Relaxed structures from a DFT study of S at the coincidence interface of Mo(110) with Ru(0001)

They can include metastable forms and reference structures, such as a clean host or a free molecule. Learned potentials proposed many of the starting structures, and made any amorphous part.

A periodic cell (Mo89Ru64S), relaxed in r2SCAN with the first 31 atoms held:
154
Lattice="-5.4571 -7.7175 0 11.8238 -2.5725 0 -0.0549 -0.0776 21.9907" pbc="T T T"
Ru -0.762 -8.306 18.39
Ru -5.352 -7.652 18.4
Ru 6.519 -7.525 18.443
Ru 1.784 -7.045 18.424
Ru 4.373 -6.079 18.427
Ru -0.421 -5.485 18.424
Ru 6.842 -4.699 18.4
Ru 9.372 -3.754 18.443
Ru 4.514 -3.25 18.439
Ru -0.374 -2.723 18.427
Ru 2.247 -1.646 18.439
Ru 4.053 -8.742 18.524
Ru -2.884 -6.584 18.488
Ru 9.046 -6.485 18.524
Ru 7.026 -2.016 18.488
Ru 2.083 -4.283 18.559
Mo -3.232 -7.916 20.695
Mo 2.267 -7.928 20.73
Mo 4.991 -7.882 20.741
Mo 7.729 -7.918 20.704
Mo -0.415 -7.815 20.73
Mo 1.317 -5.367 20.724
Mo 6.768 -5.431 20.709
Mo -1.415 -5.324 20.73
Mo 4.039 -5.251 20.724
Mo 9.545 -5.314 20.741
Mo 0.518 -2.761 20.724
Mo 5.887 -2.788 20.695
Mo 11.262 -2.821 20.709
Mo 3.181 -2.73 20.727
Mo 8.598 -2.744 20.704
Mo 1.416 -9.111 0.952
Mo 4.139 -9.114 0.961
Mo 6.867 -9.117 0.955
Mo -2.226 -6.535 0.951
Mo 0.512 -6.53 0.983
Mo 3.229 -6.529 0.967
Mo 5.958 -6.54 0.967
Mo 8.684 -6.54 0.961
Mo -0.397 -3.963 0.967
Mo 2.328 -3.956 0.972
Mo 5.057 -3.96 0.955
Mo 7.773 -3.97 0.955
Mo 10.505 -3.966 0.967
Mo 1.417 -1.385 0.954
Mo 4.15 -1.381 0.955
Mo -3.114 -7.814 3.188
Mo -0.384 -7.81 3.183
Mo 2.346 -7.815 3.192
Mo 5.07 -7.814 3.188
Mo 7.798 -7.817 3.181
Mo -1.298 -5.239 3.188
Mo 1.435 -5.239 3.196
Mo 4.164 -5.238 3.189
Mo 6.887 -5.245 3.183
Mo 9.617 -5.243 3.188
Mo 0.526 -2.665 3.187
Mo 3.254 -2.663 3.19
Mo 5.982 -2.669 3.192
Mo 8.707 -2.671 3.186
Mo 11.436 -2.672 3.179
Mo 1.453 -9.093 5.423
Mo 4.188 -9.091 5.415
Mo 6.909 -9.089 5.403
Mo -2.182 -6.521 5.416
Mo 0.544 -6.519 5.423
Mo 3.275 -6.515 5.425
Mo 5.997 -6.517 5.421
Mo 8.727 -6.52 5.405
Mo -0.368 -3.944 5.418
Mo 2.364 -3.942 5.427
Mo 5.092 -3.95 5.422
Mo 7.817 -3.949 5.416
Mo 10.551 -3.949 5.415
Mo 1.45 -1.369 5.417
Mo 4.189 -1.37 5.427
Mo -3.076 -7.795 7.643
Mo -0.348 -7.791 7.634
Mo 5.107 -7.803 7.649
Mo 7.844 -7.797 7.611
Mo -1.258 -5.207 7.648
Mo 0.603 -2.674 7.63
Mo 8.716 -2.624 7.607
Mo 2.382 -7.788 7.661
Mo 1.479 -5.23 7.65
Mo 4.201 -5.226 7.657
Mo 6.935 -5.226 7.654
Mo 9.674 -5.206 7.657
Mo 6.011 -2.655 7.668
Mo 11.462 -2.672 7.679
Mo 3.31 -2.65 7.653
S 10.449 -3.862 9.598
Mo 6.985 -9.036 9.844
Mo 1.512 -9.132 9.887
Mo 4.216 -9.102 9.889
Mo 6.066 -6.57 9.856
Mo -2.2 -6.479 9.872
Mo 0.525 -6.537 9.851
Mo 8.762 -6.522 9.886
Mo 3.327 -6.448 9.89
Mo 5.087 -3.967 9.897
Mo 2.368 -3.939 9.9
Mo 7.933 -3.905 9.857
Mo -0.299 -3.845 9.853
Mo 1.496 -1.381 9.853
Mo 4.25 -1.272 9.864
Ru 10.882 -3.9 12.028
Ru 5.654 -8.851 12.122
Ru -3.915 -7.836 12.091
Ru 8.067 -7.767 12.062
Ru 1.129 -5.599 12.074
Ru 3.604 -4.58 12.15
Ru -1.272 -4.13 12.138
Ru 6.173 -3.379 12.102
Ru 1.255 -2.914 12.106
Ru 8.551 -2.311 12.109
Ru 3.711 -1.934 12.146
Ru 0.785 -8.324 12.155
Ru 3.321 -7.372 12.165
Ru -1.327 -6.842 12.169
Ru 5.769 -6.031 12.205
Ru 8.314 -5.035 12.151
Ru 6.329 -10.305 14.177
Ru -0.764 -8.282 14.246
Ru 1.763 -7.072 14.24
Ru -2.968 -6.599 14.243
Ru -0.472 -5.484 14.233
Ru 9.312 -3.735 14.212
Ru -0.315 -2.76 14.197
Ru 2.18 -1.625 14.24
Ru 4.056 -8.742 14.287
Ru 6.538 -7.553 14.25
Ru 9.033 -6.476 14.28
Ru 4.247 -6.01 14.272
Ru 6.799 -4.812 14.255
Ru 2.023 -4.327 14.267
Ru 4.525 -3.275 14.252
Ru 7.011 -2.066 14.257
Ru 5.645 -8.859 16.33
Ru 0.853 -8.363 16.336
Ru -3.864 -7.885 16.29
Ru 8.129 -7.757 16.316
Ru -1.377 -6.788 16.33
Ru 5.896 -6.098 16.342
Ru 1.128 -5.609 16.3
Ru 8.409 -5.014 16.335
Ru 3.61 -4.561 16.341
Ru -1.185 -4.064 16.339
Ru 10.907 -3.85 16.327
Ru 6.103 -3.346 16.304
Ru 1.279 -2.915 16.324
Ru 8.604 -2.311 16.314
Ru 3.785 -1.845 16.309
Ru 3.354 -7.295 16.355

A periodic cell (Mo89Ru64S), relaxed in r2SCAN with the first 31 atoms held:
154
Lattice="-5.4571 -7.7175 0 11.8238 -2.5725 0 -0.0549 -0.0776 21.9907" pbc="T T T"
Ru -0.762 -8.306 18.39
Ru -5.352 -7.652 18.4
Ru 6.519 -7.525 18.443
Ru 1.784 -7.045 18.424
Ru 4.373 -6.079 18.427
Ru -0.421 -5.485 18.424
Ru 6.842 -4.699 18.4
Ru 9.372 -3.754 18.443
Ru 4.514 -3.25 18.439
Ru -0.374 -2.723 18.427
Ru 2.247 -1.646 18.439
Ru 4.053 -8.742 18.524
Ru -2.884 -6.584 18.488
Ru 9.046 -6.485 18.524
Ru 7.026 -2.016 18.488
Ru 2.083 -4.283 18.559
Mo -3.232 -7.916 20.695
Mo 2.267 -7.928 20.73
Mo 4.991 -7.882 20.741
Mo 7.729 -7.918 20.704
Mo -0.415 -7.815 20.73
Mo 1.317 -5.367 20.724
Mo 6.768 -5.431 20.709
Mo -1.415 -5.324 20.73
Mo 4.039 -5.251 20.724
Mo 9.545 -5.314 20.741
Mo 0.518 -2.761 20.724
Mo 5.887 -2.788 20.695
Mo 11.262 -2.821 20.709
Mo 3.181 -2.73 20.727
Mo 8.598 -2.744 20.704
Mo 6.83 -9.15 0.956
Mo 1.379 -9.142 0.951
Mo 4.101 -9.148 0.96
Mo -2.265 -6.566 0.951
Mo 0.473 -6.562 0.983
Mo 3.195 -6.561 0.967
Mo 5.924 -6.575 0.966
Mo 8.646 -6.573 0.96
Mo -0.435 -3.993 0.968
Mo 2.29 -3.988 0.973
Mo 5.02 -3.992 0.955
Mo 7.736 -4.003 0.956
Mo 10.466 -4 0.966
Mo 1.379 -1.415 0.956
Mo 4.112 -1.412 0.956
Mo -3.185 -7.88 3.191
Mo -0.457 -7.874 3.184
Mo 2.27 -7.879 3.189
Mo 4.997 -7.877 3.188
Mo 7.727 -7.882 3.19
Mo -1.37 -5.304 3.187
Mo 1.362 -5.303 3.19
Mo 4.091 -5.303 3.188
Mo 6.814 -5.308 3.184
Mo 9.547 -5.307 3.189
Mo 0.451 -2.73 3.189
Mo 3.182 -2.729 3.187
Mo 5.906 -2.732 3.188
Mo 8.632 -2.734 3.19
Mo 11.362 -2.737 3.183
Mo 1.338 -9.182 5.418
Mo 4.076 -9.186 5.417
Mo 6.801 -9.191 5.422
Mo -2.287 -6.614 5.416
Mo 0.434 -6.613 5.41
Mo 3.164 -6.613 5.422
Mo 5.889 -6.619 5.421
Mo 8.621 -6.613 5.416
Mo -0.472 -4.039 5.422
Mo 2.254 -4.042 5.409
Mo 4.981 -4.042 5.416
Mo 7.706 -4.04 5.422
Mo 10.436 -4.047 5.422
Mo 1.342 -1.469 5.417
Mo 4.077 -1.469 5.424
Mo -3.261 -7.9 7.611
Mo 2.232 -7.931 7.647
Mo 4.96 -7.922 7.639
Mo 1.33 -5.35 7.62
Mo 6.793 -5.37 7.649
Mo 9.517 -5.354 7.636
Mo 5.908 -2.811 7.638
Mo 8.609 -2.775 7.648
Mo -0.512 -7.953 7.675
Mo 7.695 -7.918 7.652
Mo -1.403 -5.357 7.651
Mo 4.056 -5.346 7.652
Mo 0.423 -2.779 7.658
Mo 3.162 -2.767 7.671
Mo 11.314 -2.779 7.661
S 3.867 -1.403 9.588
Mo 0.42 -6.656 9.849
Mo 6.783 -9.252 9.866
Mo 4.039 -9.16 9.881
Mo -2.372 -6.706 9.876
Mo 5.85 -6.733 9.871
Mo 3.113 -6.608 9.869
Mo 8.649 -6.615 9.88
Mo -0.449 -4.085 9.869
Mo 2.198 -4.144 9.902
Mo 4.948 -4.074 9.86
Mo 7.659 -4.084 9.867
Mo 10.32 -4.117 9.873
Mo 6.75 -1.568 9.873
Mo 1.366 -1.508 9.882
Ru 3.872 -1.777 11.974
Ru 0.875 -8.248 12.14
Ru -3.874 -7.813 12.126
Ru 8.103 -7.763 12.056
Ru -1.253 -6.739 12.146
Ru 1.163 -5.582 12.062
Ru 3.66 -4.576 12.109
Ru 6.182 -3.35 12.102
Ru 1.28 -2.904 12.109
Ru 8.622 -2.344 12.071
Ru 5.67 -8.83 12.164
Ru 3.465 -7.302 12.188
Ru 5.913 -5.974 12.186
Ru 8.42 -4.992 12.171
Ru -1.224 -3.981 12.186
Ru -0.78 -1.236 12.178
Ru -0.708 -8.234 14.192
Ru 1.835 -7.048 14.237
Ru -0.439 -5.438 14.236
Ru 4.534 -3.208 14.188
Ru 7.051 -2.048 14.25
Ru 2.28 -1.616 14.186
Ru 6.395 -10.235 14.263
Ru 4.076 -8.723 14.294
Ru 6.581 -7.523 14.254
Ru -2.921 -6.57 14.252
Ru 9.057 -6.455 14.295
Ru 4.323 -5.958 14.256
Ru 6.855 -4.771 14.262
Ru 2.065 -4.311 14.256
Ru 9.355 -3.696 14.254
Ru -0.242 -2.729 14.255
Ru 5.656 -8.827 16.344
Ru 0.877 -8.341 16.324
Ru -3.813 -7.888 16.291
Ru 8.151 -7.748 16.329
Ru -1.342 -6.773 16.324
Ru 5.925 -6.073 16.339
Ru 1.156 -5.593 16.29
Ru 8.431 -5.002 16.344
Ru 3.641 -4.531 16.327
Ru 6.106 -3.326 16.289
Ru 1.329 -2.896 16.325
Ru 8.617 -2.288 16.33
Ru 3.823 -1.823 16.297
Ru -0.887 -1.257 16.339
Ru 3.379 -7.269 16.352
Ru -1.165 -4.055 16.352

A periodic cell (Mo89Ru64S), relaxed in r2SCAN with the first 31 atoms held:
154
Lattice="-5.4571 -7.7175 0 11.8238 -2.5725 0 -0.0549 -0.0776 21.9907" pbc="T T T"
Ru -0.762 -8.306 18.39
Ru -5.352 -7.652 18.4
Ru 6.519 -7.525 18.443
Ru 1.784 -7.045 18.424
Ru 4.373 -6.079 18.427
Ru -0.421 -5.485 18.424
Ru 6.842 -4.699 18.4
Ru 9.372 -3.754 18.443
Ru 4.514 -3.25 18.439
Ru -0.374 -2.723 18.427
Ru 2.247 -1.646 18.439
Ru 4.053 -8.742 18.524
Ru -2.884 -6.584 18.488
Ru 9.046 -6.485 18.524
Ru 7.026 -2.016 18.488
Ru 2.083 -4.283 18.559
Mo -3.232 -7.916 20.695
Mo 2.267 -7.928 20.73
Mo 4.991 -7.882 20.741
Mo 7.729 -7.918 20.704
Mo -0.415 -7.815 20.73
Mo 1.317 -5.367 20.724
Mo 6.768 -5.431 20.709
Mo -1.415 -5.324 20.73
Mo 4.039 -5.251 20.724
Mo 9.545 -5.314 20.741
Mo 0.518 -2.761 20.724
Mo 5.887 -2.788 20.695
Mo 11.262 -2.821 20.709
Mo 3.181 -2.73 20.727
Mo 8.598 -2.744 20.704
Mo 1.382 -9.129 0.95
Mo 4.103 -9.134 0.961
Mo 6.83 -9.137 0.955
Mo -2.263 -6.554 0.952
Mo 5.923 -6.56 0.966
Mo 8.648 -6.559 0.959
Mo 0.475 -6.548 0.981
Mo 3.194 -6.547 0.967
Mo -0.434 -3.982 0.967
Mo 2.292 -3.975 0.974
Mo 5.021 -3.978 0.955
Mo 7.737 -3.989 0.955
Mo 10.468 -3.988 0.966
Mo 1.38 -1.403 0.956
Mo 4.116 -1.399 0.955
Mo -3.182 -7.853 3.188
Mo 2.274 -7.851 3.19
Mo 5 -7.852 3.187
Mo 7.728 -7.856 3.186
Mo -0.454 -7.847 3.184
Mo -1.368 -5.276 3.185
Mo 1.365 -5.276 3.193
Mo 4.094 -5.274 3.191
Mo 6.82 -5.283 3.183
Mo 9.551 -5.281 3.187
Mo 0.456 -2.702 3.192
Mo 3.184 -2.7 3.189
Mo 5.91 -2.705 3.189
Mo 8.64 -2.711 3.189
Mo 11.369 -2.712 3.183
Mo 6.803 -9.152 5.42
Mo 1.349 -9.147 5.416
Mo 4.081 -9.147 5.417
Mo -2.292 -6.581 5.403
Mo 0.432 -6.573 5.414
Mo 3.17 -6.569 5.426
Mo 5.89 -6.578 5.419
Mo 8.626 -6.581 5.414
Mo -0.467 -3.998 5.422
Mo 2.263 -3.992 5.424
Mo 4.989 -3.998 5.416
Mo 7.715 -4.005 5.417
Mo 10.451 -4.009 5.422
Mo 1.35 -1.428 5.417
Mo 4.082 -1.429 5.426
Mo -3.209 -7.876 7.634
Mo -0.475 -7.853 7.631
Mo 4.972 -7.876 7.64
Mo 7.702 -7.884 7.631
Mo 1.374 -5.312 7.599
Mo 6.771 -5.301 7.64
Mo 9.476 -5.282 7.607
Mo 8.607 -2.715 7.639
Mo 2.259 -7.873 7.651
Mo -1.383 -5.281 7.676
Mo 4.079 -5.291 7.666
Mo 0.404 -2.752 7.707
Mo 3.16 -2.718 7.661
Mo 5.887 -2.72 7.654
Mo 11.337 -2.748 7.653
S -0.405 -4.146 9.635
Mo 8.62 -6.573 9.821
Mo 0.386 -6.545 9.847
Mo 10.334 -4.101 9.838
Mo 1.369 -9.211 9.871
Mo 6.772 -9.21 9.863
Mo 4.09 -9.145 9.882
Mo 5.903 -6.695 9.868
Mo -2.417 -6.635 9.893
Mo 3.119 -6.516 9.88
Mo 2.166 -4.034 9.89
Mo 4.948 -3.999 9.902
Mo 7.687 -4.037 9.851
Mo 1.397 -1.428 9.909
Mo 4.15 -1.35 9.851
Ru -1.131 -4.022 11.926
Ru 8.101 -7.757 12.039
Ru 0.843 -8.278 12.137
Ru -3.856 -7.836 12.14
Ru -1.291 -6.832 12.134
Ru 1.213 -5.647 12.119
Ru 8.422 -4.999 12.142
Ru 3.638 -4.583 12.121
Ru 6.192 -3.368 12.114
Ru 1.322 -2.875 12.141
Ru 8.62 -2.347 12.061
Ru 5.68 -8.845 12.173
Ru 3.438 -7.335 12.166
Ru 5.891 -5.981 12.185
Ru 3.802 -1.893 12.183
Ru -0.779 -1.249 12.172
Ru -0.71 -8.252 14.23
Ru 6.587 -7.531 14.246
Ru 1.831 -7.071 14.236
Ru -2.917 -6.572 14.245
Ru -0.447 -5.443 14.187
Ru -2.718 -3.904 14.224
Ru 9.359 -3.714 14.244
Ru -0.266 -2.764 14.21
Ru 6.393 -10.248 14.264
Ru 4.083 -8.737 14.294
Ru 4.318 -5.987 14.258
Ru 6.863 -4.791 14.254
Ru 2.056 -4.321 14.275
Ru 4.566 -3.273 14.257
Ru 7.055 -2.06 14.252
Ru 2.235 -1.623 14.259
Ru 5.662 -8.833 16.344
Ru 0.881 -8.356 16.331
Ru -3.818 -7.874 16.301
Ru 8.162 -7.736 16.311
Ru -1.341 -6.77 16.32
Ru 5.927 -6.083 16.339
Ru 1.142 -5.61 16.285
Ru 8.442 -5.023 16.326
Ru 3.632 -4.556 16.337
Ru -1.162 -4.066 16.337
Ru 6.129 -3.339 16.304
Ru 1.307 -2.914 16.332
Ru 8.624 -2.302 16.326
Ru 3.821 -1.839 16.312
Ru -0.884 -1.273 16.333
Ru 3.381 -7.282 16.352

A periodic cell (Mo89Ru64S), relaxed in r2SCAN with the first 31 atoms held:
154
Lattice="-5.4571 -7.7175 0 11.8238 -2.5725 0 -0.0549 -0.0776 21.9907" pbc="T T T"
Ru -0.762 -8.306 18.39
Ru -5.352 -7.652 18.4
Ru 6.519 -7.525 18.443
Ru 1.784 -7.045 18.424
Ru 4.373 -6.079 18.427
Ru -0.421 -5.485 18.424
Ru 6.842 -4.699 18.4
Ru 9.372 -3.754 18.443
Ru 4.514 -3.25 18.439
Ru -0.374 -2.723 18.427
Ru 2.247 -1.646 18.439
Ru 4.053 -8.742 18.524
Ru -2.884 -6.584 18.488
Ru 9.046 -6.485 18.524
Ru 7.026 -2.016 18.488
Ru 2.083 -4.283 18.559
Mo -3.232 -7.916 20.695
Mo 2.267 -7.928 20.73
Mo 4.991 -7.882 20.741
Mo 7.729 -7.918 20.704
Mo -0.415 -7.815 20.73
Mo 1.317 -5.367 20.724
Mo 6.768 -5.431 20.709
Mo -1.415 -5.324 20.73
Mo 4.039 -5.251 20.724
Mo 9.545 -5.314 20.741
Mo 0.518 -2.761 20.724
Mo 5.887 -2.788 20.695
Mo 11.262 -2.821 20.709
Mo 3.181 -2.73 20.727
Mo 8.598 -2.744 20.704
Mo 1.412 -9.114 0.951
Mo 4.135 -9.119 0.961
Mo 6.863 -9.12 0.955
Mo -2.232 -6.536 0.952
Mo 0.508 -6.533 0.981
Mo 3.226 -6.532 0.968
Mo 5.957 -6.546 0.967
Mo 8.68 -6.543 0.961
Mo -0.401 -3.965 0.968
Mo 2.324 -3.959 0.972
Mo 5.053 -3.964 0.954
Mo 7.768 -3.974 0.954
Mo 10.5 -3.969 0.967
Mo 1.412 -1.387 0.956
Mo 4.146 -1.384 0.954
Mo -3.121 -7.822 3.189
Mo -0.392 -7.817 3.183
Mo 2.334 -7.819 3.191
Mo 5.063 -7.822 3.191
Mo 7.791 -7.825 3.186
Mo 6.88 -5.252 3.184
Mo 9.612 -5.251 3.188
Mo -1.304 -5.247 3.186
Mo 1.426 -5.244 3.194
Mo 4.157 -5.245 3.186
Mo 0.517 -2.672 3.188
Mo 3.245 -2.67 3.189
Mo 5.97 -2.674 3.191
Mo 8.699 -2.678 3.185
Mo 11.43 -2.682 3.183
Mo 1.44 -9.1 5.414
Mo 4.17 -9.106 5.411
Mo 6.898 -9.11 5.415
Mo -2.193 -6.532 5.415
Mo 0.528 -6.52 5.417
Mo 3.266 -6.524 5.425
Mo 5.987 -6.534 5.423
Mo 8.727 -6.531 5.411
Mo 2.356 -3.954 5.428
Mo 5.078 -3.959 5.422
Mo 7.805 -3.959 5.413
Mo 10.532 -3.955 5.422
Mo -0.374 -3.948 5.414
Mo 1.439 -1.385 5.418
Mo 4.163 -1.38 5.423
Mo -0.318 -7.834 7.595
Mo 2.386 -7.811 7.638
Mo 5.085 -7.815 7.648
Mo 7.802 -7.792 7.59
Mo 1.455 -5.224 7.64
Mo 6.906 -5.244 7.647
Mo 9.635 -5.247 7.64
Mo 0.541 -2.659 7.635
Mo 6.005 -2.68 7.647
Mo 8.72 -2.665 7.638
Mo -3.075 -7.796 7.69
Mo -1.289 -5.252 7.696
Mo 4.186 -5.236 7.662
Mo 11.459 -2.665 7.651
Mo 3.271 -2.649 7.659
S -2.218 -6.471 9.643
Mo 7.038 -9.115 9.849
Mo 0.532 -6.557 9.791
Mo 7.806 -3.965 9.846
Mo 4.244 -1.251 9.818
Mo 1.459 -9.134 9.868
Mo 4.197 -9.062 9.869
Mo 6.085 -6.641 9.869
Mo 8.796 -6.557 9.88
Mo 3.273 -6.457 9.886
Mo 2.366 -3.946 9.902
Mo 5.057 -3.948 9.896
Mo 10.448 -3.923 9.86
Mo -0.276 -3.843 9.896
Mo 1.39 -1.46 9.919
Ru -1.429 -6.79 11.963
Ru 1.138 -5.599 12.042
Ru 8.612 -2.358 12.032
Ru 5.663 -8.89 12.126
Ru 0.771 -8.299 12.119
Ru -3.953 -7.84 12.136
Ru 8.037 -7.762 12.109
Ru 8.362 -5.016 12.145
Ru 6.175 -3.373 12.111
Ru 3.707 -1.927 12.109
Ru 3.335 -7.367 12.163
Ru 5.791 -6.001 12.179
Ru 3.607 -4.581 12.151
Ru -1.257 -4.069 12.152
Ru 1.259 -2.935 12.171
Ru -0.859 -1.326 12.229
Ru -0.785 -8.243 14.171
Ru 6.533 -7.541 14.234
Ru 1.764 -7.073 14.223
Ru -2.952 -6.594 14.225
Ru -0.484 -5.514 14.178
Ru 4.528 -3.263 14.239
Ru 7.021 -2.059 14.233
Ru 6.355 -10.273 14.265
Ru 4.055 -8.743 14.281
Ru 9.032 -6.47 14.293
Ru 4.261 -6.006 14.268
Ru 6.811 -4.806 14.25
Ru 2.03 -4.345 14.274
Ru 9.304 -3.722 14.251
Ru -0.292 -2.781 14.283
Ru 2.207 -1.628 14.259
Ru 5.633 -8.84 16.338
Ru 0.844 -8.36 16.318
Ru -3.84 -7.88 16.302
Ru 8.13 -7.762 16.314
Ru -1.372 -6.784 16.32
Ru 5.899 -6.093 16.342
Ru 1.117 -5.616 16.287
Ru 8.408 -5.016 16.343
Ru 3.614 -4.556 16.337
Ru -1.189 -4.086 16.343
Ru 10.907 -3.846 16.348
Ru 6.107 -3.339 16.295
Ru 1.3 -2.926 16.341
Ru 8.597 -2.299 16.319
Ru 3.807 -1.833 16.298
Ru 3.352 -7.292 16.35

A periodic cell (Mo90Ru64S), relaxed in r2SCAN with the first 31 atoms held:
155
Lattice="-5.4571 -7.7175 0 11.8238 -2.5725 0 -0.0549 -0.0776 21.9907" pbc="T T T"
Ru -0.762 -8.306 18.39
Ru -5.352 -7.652 18.4
Ru 6.519 -7.525 18.443
Ru 1.784 -7.045 18.424
Ru 4.373 -6.079 18.427
Ru -0.421 -5.485 18.424
Ru 6.842 -4.699 18.4
Ru 9.372 -3.754 18.443
Ru 4.514 -3.25 18.439
Ru -0.374 -2.723 18.427
Ru 2.247 -1.646 18.439
Ru 4.053 -8.742 18.524
Ru -2.884 -6.584 18.488
Ru 9.046 -6.485 18.524
Ru 7.026 -2.016 18.488
Ru 2.083 -4.283 18.559
Mo -3.232 -7.916 20.695
Mo 2.267 -7.928 20.73
Mo 4.991 -7.882 20.741
Mo 7.729 -7.918 20.704
Mo -0.415 -7.815 20.73
Mo 1.317 -5.367 20.724
Mo 6.768 -5.431 20.709
Mo -1.415 -5.324 20.73
Mo 4.039 -5.251 20.724
Mo 9.545 -5.314 20.741
Mo 0.518 -2.761 20.724
Mo 5.887 -2.788 20.695
Mo 11.262 -2.821 20.709
Mo 3.181 -2.73 20.727
Mo 8.598 -2.744 20.704
Mo 1.382 -9.142 0.935
Mo 4.104 -9.146 0.944
Mo 6.831 -9.148 0.94
Mo -2.265 -6.564 0.935
Mo 5.925 -6.574 0.95
Mo 8.649 -6.57 0.944
Mo 5.024 -3.992 0.939
Mo 7.739 -4.003 0.94
Mo 10.468 -3.998 0.95
Mo 1.378 -1.413 0.939
Mo 4.116 -1.409 0.937
Mo 0.475 -6.56 0.965
Mo 3.196 -6.559 0.954
Mo -0.433 -3.992 0.954
Mo 2.293 -3.985 0.954
Mo -0.453 -7.87 3.148
Mo 3.184 -2.728 3.148
Mo -3.187 -7.873 3.158
Mo 2.281 -7.879 3.158
Mo 5.002 -7.875 3.163
Mo 7.727 -7.875 3.16
Mo -1.372 -5.297 3.157
Mo 1.362 -5.304 3.163
Mo 4.099 -5.305 3.157
Mo 6.822 -5.308 3.154
Mo 9.55 -5.303 3.163
Mo 0.45 -2.725 3.158
Mo 5.915 -2.732 3.157
Mo 8.641 -2.733 3.16
Mo 11.361 -2.73 3.153
Mo 4.081 -1.462 5.349
Mo 1.361 -9.187 5.367
Mo 4.084 -9.182 5.386
Mo 6.797 -9.176 5.38
Mo -2.297 -6.601 5.368
Mo 0.446 -6.6 5.36
Mo 3.176 -6.611 5.383
Mo 5.898 -6.612 5.393
Mo 8.623 -6.604 5.384
Mo -0.474 -4.031 5.384
Mo 2.257 -4.04 5.361
Mo 5.001 -4.046 5.367
Mo 7.726 -4.043 5.379
Mo 10.443 -4.038 5.395
Mo 1.335 -1.453 5.365
Mo -0.474 -7.908 7.503
Mo 3.119 -2.814 7.49
Mo -3.246 -7.907 7.557
Mo 2.256 -7.922 7.596
Mo 4.973 -7.916 7.611
Mo 7.706 -7.914 7.616
Mo 6.799 -5.351 7.618
Mo -1.405 -5.337 7.597
Mo 1.338 -5.344 7.579
Mo 4.069 -5.349 7.617
Mo 9.521 -5.344 7.61
Mo 0.42 -2.772 7.616
Mo 5.908 -2.798 7.558
Mo 8.613 -2.767 7.617
Mo 11.334 -2.77 7.62
Mo 3.996 -1.582 9.469
Mo 0.427 -6.631 9.72
Mo 6.795 -9.225 9.837
Mo -2.39 -6.651 9.806
Mo -0.426 -4.088 9.848
Mo 7.681 -4.067 9.838
Mo 6.805 -1.577 9.81
Mo 4.078 -9.151 9.855
Mo 5.874 -6.723 9.865
Mo 3.11 -6.585 9.852
Mo 8.654 -6.596 9.854
Mo 4.965 -4.086 9.851
Mo 10.349 -4.103 9.866
Mo 2.254 -4.046 9.874
Mo 1.313 -1.505 9.857
S -0.657 -8.157 11.239
Ru 8.059 -7.774 12.012
Ru 1.181 -5.558 12.014
Ru 8.619 -2.384 12.014
Ru -3.882 -7.828 12.103
Ru 3.696 -4.656 12.106
Ru 6.182 -3.37 12.1
Ru 1.191 -2.886 12.105
Ru 5.685 -8.835 12.167
Ru 3.527 -7.292 12.175
Ru 5.93 -5.985 12.206
Ru 8.412 -4.978 12.169
Ru -1.236 -3.919 12.171
Ru 3.652 -2.062 12.152
Ru -0.81 -1.219 12.207
Ru 1.211 -8.385 12.27
Ru -1.495 -6.469 12.267
Ru -0.701 -8.218 14.202
Ru 4.558 -3.266 14.239
Ru 2.214 -1.609 14.238
Ru 6.398 -10.233 14.277
Ru 4.085 -8.728 14.305
Ru 6.579 -7.531 14.268
Ru 1.864 -7.004 14.263
Ru -2.987 -6.558 14.288
Ru 9.049 -6.45 14.304
Ru 4.34 -5.975 14.278
Ru -0.412 -5.394 14.262
Ru 6.858 -4.771 14.276
Ru 2.058 -4.319 14.267
Ru 9.344 -3.698 14.268
Ru -0.265 -2.718 14.278
Ru 7.085 -2.104 14.288
Ru 0.883 -8.344 16.32
Ru -3.818 -7.884 16.327
Ru 8.143 -7.736 16.344
Ru -1.347 -6.766 16.32
Ru 5.928 -6.077 16.349
Ru 1.159 -5.587 16.321
Ru 3.638 -4.541 16.339
Ru 10.93 -3.827 16.349
Ru 6.111 -3.331 16.325
Ru 1.321 -2.901 16.338
Ru 8.63 -2.292 16.345
Ru 3.822 -1.823 16.285
Ru 5.656 -8.826 16.355
Ru 3.388 -7.274 16.358
Ru 8.431 -5.002 16.355
Ru -1.173 -4.048 16.358
